Relaxed structures: Pt2Al3 with Co on 1 of 8 Pt sites

The cell and atoms relaxed within their starting symmetry. The learned potential PET-MAD chose the sites of any additives.

The crystal (Al12CoPt7), relaxed in r2SCAN:
{"group": "Cm", "cell": {"a": 10.317, "b": 8.36, "c": 8.892, "beta": 125.45}, "sites": [["Al", "2a", 0.0026, 0, 0.9915], ["Al", "2a", 0.147, 0, 0.6668], ["Al", "2a", 0.1606, 0.5, 0.6685], ["Al", "2a", 0.3444, 0, 0.3334], ["Al", "2a", 0.3482, 0.5, 0.3478], ["Al", "2a", 0.4992, 0, 0.9996], ["Al", "4b", 0.087, 0.2395, 0.8263], ["Al", "4b", 0.2591, 0.256, 0.5043], ["Al", "4b", 0.4063, 0.2521, 0.1655], ["Co", "2a", 0.4073, 0.5, 0.6666], ["Pt", "2a", 0.084, 0, 0.3347], ["Pt", "2a", 0.0863, 0.5, 0.3353], ["Pt", "2a", 0.4162, 0, 0.6657], ["Pt", "4b", 0.1668, 0.2492, 0.1671], ["Pt", "4b", 0.3329, 0.2507, 0.8318]]}
